Relaxed structures: Fm-3m LiF(100) on Pnnm PtO2(110)

5 cells of LiF(100) on 2 of PtO2(110), with [031] along [001]; the film is strained by +1.8% and +0.6% in the plane and −0.5% along its normal. The learned potential PET-MAD placed the film on the substrate, for up to three pairs of terminations. DFT then relaxed up to 6 Å on each side of the interface, with the rest of the substrate held and the rest of the film rigid, and the same atoms of each slab alone.

The interface (45 F, 45 Li, 56 O and 28 Pt atoms), relaxed in r2SCAN+rVV10:
174
Lattice="6.3087 0 0 0 6.3826 0 0 0 53.76" pbc="T T F"
O 3.151 3.169 7.208
O 6.306 3.169 7.208
O 1.576 5.237 8.129
O 4.73 5.237 8.129
Pt 3.151 0.066 8.404
Pt 6.306 0.066 8.404
O 1.574 1.287 8.414
O 4.728 1.287 8.414
Pt 1.574 3.268 8.406
Pt 4.728 3.268 8.406
O 3.152 3.429 9.662
O 6.306 3.429 9.662
O 0 6.037 10.4
O 3.154 6.037 10.4
O 1.577 1.908 11.295
O 4.731 1.908 11.295
Pt 3.154 3.126 11.616
Pt 6.308 3.126 11.616
Pt 1.577 6.321 11.617
Pt 4.731 6.321 11.617
O 1.576 4.341 11.924
O 4.73 4.341 11.924
O 0 0.242 12.829
O 3.154 0.242 12.829
O 0 2.8 13.598
O 3.154 2.8 13.598
O 1.577 5.104 14.49
O 4.731 5.104 14.49
Pt 1.577 3.125 14.809
Pt 4.731 3.125 14.809
Pt 0 6.316 14.809
Pt 3.154 6.316 14.809
O 1.577 1.146 15.128
O 4.731 1.146 15.128
O 0 3.45 16.02
O 3.154 3.45 16.02
O 0 6.008 16.789
O 3.154 6.008 16.789
O 1.577 1.929 17.681
O 4.731 1.929 17.681
Pt 0 3.142 18
Pt 3.154 3.142 18
Pt 1.577 6.333 18
Pt 4.731 6.333 18
O 1.577 4.354 18.319
O 4.731 4.354 18.319
O 0 0.276 19.211
O 3.154 0.276 19.211
O 0 2.833 19.98
O 3.154 2.833 19.98
O 1.577 5.137 20.872
O 4.731 5.137 20.872
Pt 1.577 3.158 21.191
Pt 4.731 3.158 21.191
Pt 0 6.349 21.191
Pt 3.154 6.349 21.191
O 1.577 1.179 21.51
O 4.731 1.179 21.51
O 0 3.483 22.402
O 3.154 3.483 22.402
O 0 6.041 23.172
O 3.154 6.041 23.172
O 1.577 1.933 24.074
O 4.728 1.934 24.072
Pt 3.154 3.147 24.373
Pt 6.308 3.144 24.373
Pt 1.578 6.334 24.387
Pt 4.731 6.335 24.386
O 1.574 4.356 24.679
O 4.732 4.355 24.675
O 3.157 0.242 25.607
O 6.305 0.264 25.597
O 0.008 2.828 26.329
O 3.161 2.833 26.327
O 1.6 5.12 27.248
O 4.74 5.116 27.246
Pt 1.587 3.145 27.527
Pt 4.742 3.141 27.534
Pt 0.014 6.314 27.534
Pt 3.17 6.347 27.559
O 1.579 1.171 27.914
O 4.754 1.162 27.897
O 0.01 3.249 28.772
O 3.163 3.295 28.761
F 0.116 6.049 29.556
F 3.126 6.259 29.604
Li 0.665 1.563 29.856
Li 2.599 4.531 30.162
Li 3.596 2.485 30.558
Li 4.814 6.19 30.59
Li 6.028 3.521 30.684
F 5.291 1.695 30.786
F 1.642 2.947 30.797
F 4.347 4.303 30.842
Li 5.458 1.674 32.672
F 3.521 2.296 32.701
Li 1.656 2.941 32.667
F 6.116 3.66 32.71
Li 4.175 4.274 32.699
F 2.285 4.957 32.677
F 4.82 6.179 32.667
Li 2.878 0.426 32.833
F 1.03 1.006 32.752
Li 0.44 5.547 32.843
F 2.931 0.412 34.72
Li 1.022 1.077 34.702
F 5.443 1.698 34.688
Li 3.557 2.341 34.678
F 1.666 2.976 34.692
Li 6.079 3.599 34.681
F 4.184 4.252 34.679
Li 2.298 4.867 34.693
F 0.396 5.523 34.724
Li 4.816 6.168 34.696
Li 2.924 0.415 36.674
F 1.032 1.053 36.674
Li 5.448 1.691 36.674
F 3.555 2.329 36.674
Li 1.663 2.968 36.674
F 6.079 3.606 36.674
Li 4.186 4.244 36.674
F 2.294 4.883 36.674
Li 0.401 5.521 36.674
F 4.817 6.159 36.674
F 2.924 0.415 38.646
Li 1.032 1.053 38.646
F 5.448 1.691 38.646
Li 3.555 2.329 38.646
F 1.663 2.968 38.646
Li 6.079 3.606 38.646
F 4.186 4.244 38.646
Li 2.294 4.883 38.646
F 0.401 5.521 38.646
Li 4.817 6.159 38.646
Li 2.924 0.415 40.619
F 1.032 1.053 40.619
Li 5.448 1.691 40.619
F 3.555 2.329 40.619
Li 1.663 2.968 40.619
F 6.079 3.606 40.619
Li 4.186 4.244 40.619
F 2.294 4.883 40.619
Li 0.401 5.521 40.619
F 4.817 6.159 40.619
F 2.924 0.415 42.591
Li 1.032 1.053 42.591
F 5.448 1.691 42.591
Li 3.555 2.329 42.591
F 1.663 2.968 42.591
Li 6.079 3.606 42.591
F 4.186 4.244 42.591
Li 2.294 4.883 42.591
F 0.401 5.521 42.591
Li 4.817 6.159 42.591
Li 2.929 0.417 44.578
F 1.033 1.053 44.566
Li 5.453 1.693 44.578
F 3.557 2.329 44.566
Li 1.667 2.97 44.578
F 6.08 3.606 44.566
Li 4.191 4.246 44.578
F 2.295 4.882 44.566
Li 0.406 5.523 44.578
F 4.818 6.159 44.566
Li 1.033 1.051 46.499
Li 3.557 2.327 46.499
Li 6.08 3.604 46.499
Li 2.295 4.88 46.499
Li 4.819 6.157 46.499
F 2.927 0.415 46.579
F 5.451 1.692 46.579
F 1.665 2.968 46.579
F 4.189 4.245 46.579
F 0.404 5.521 46.579

The strained slab of Fm-3m LiF(100) alone (45 F and 45 Li atoms), relaxed in r2SCAN+rVV10:
90
Lattice="6.3087 0 0 0 6.3826 0 0 0 30.24" pbc="T T F"
F 2.932 0.373 7.201
F 5.455 1.649 7.201
F 1.671 2.927 7.201
F 4.194 4.203 7.201
F 0.408 5.479 7.201
Li 1.037 1.006 7.26
Li 3.561 2.285 7.26
Li 6.087 3.564 7.26
Li 2.303 4.837 7.261
Li 4.823 6.116 7.259
Li 2.932 0.372 9.188
F 1.039 1.012 9.201
Li 5.454 1.649 9.187
F 3.563 2.288 9.201
Li 1.669 2.925 9.188
F 6.086 3.565 9.201
Li 4.193 4.201 9.189
F 2.301 4.841 9.201
Li 0.407 5.478 9.189
F 4.824 6.117 9.201
F 2.932 0.374 11.174
Li 1.038 1.011 11.175
F 5.455 1.65 11.174
Li 3.562 2.287 11.175
F 1.67 2.927 11.174
Li 6.085 3.563 11.175
F 4.193 4.203 11.174
Li 2.3 4.84 11.175
F 0.408 5.48 11.174
Li 4.823 6.117 11.175
Li 2.931 0.374 13.151
F 1.038 1.013 13.151
Li 5.454 1.651 13.151
F 3.562 2.289 13.151
Li 1.669 2.927 13.151
F 6.085 3.566 13.151
Li 4.193 4.204 13.151
F 2.3 4.842 13.151
Li 0.407 5.48 13.151
F 4.824 6.119 13.151
F 2.931 0.374 15.123
Li 1.038 1.013 15.123
F 5.454 1.651 15.123
Li 3.562 2.289 15.123
F 1.669 2.927 15.123
Li 6.085 3.566 15.123
F 4.193 4.204 15.123
Li 2.3 4.842 15.123
F 0.407 5.48 15.123
Li 4.824 6.119 15.123
Li 2.931 0.374 17.096
F 1.038 1.013 17.096
Li 5.454 1.651 17.096
F 3.562 2.289 17.096
Li 1.669 2.927 17.096
F 6.085 3.566 17.096
Li 4.193 4.204 17.096
F 2.3 4.842 17.096
Li 0.407 5.48 17.096
F 4.824 6.119 17.096
F 2.931 0.374 19.068
Li 1.038 1.013 19.068
F 5.454 1.651 19.068
Li 3.562 2.289 19.068
F 1.669 2.927 19.068
Li 6.085 3.566 19.068
F 4.193 4.204 19.068
Li 2.3 4.842 19.068
F 0.407 5.48 19.068
Li 4.824 6.119 19.068
F 1.04 1.012 21.043
F 3.563 2.289 21.043
F 6.087 3.565 21.043
F 2.301 4.842 21.043
F 4.825 6.118 21.043
Li 2.936 0.376 21.055
Li 5.459 1.653 21.055
Li 1.674 2.929 21.055
Li 4.197 4.206 21.055
Li 0.412 5.482 21.055
Li 1.04 1.01 22.976
Li 3.563 2.287 22.976
Li 6.087 3.563 22.976
Li 2.301 4.84 22.976
Li 4.825 6.116 22.976
F 2.934 0.375 23.056
F 5.457 1.652 23.056
F 1.672 2.928 23.056
F 4.195 4.205 23.056
F 0.41 5.481 23.056
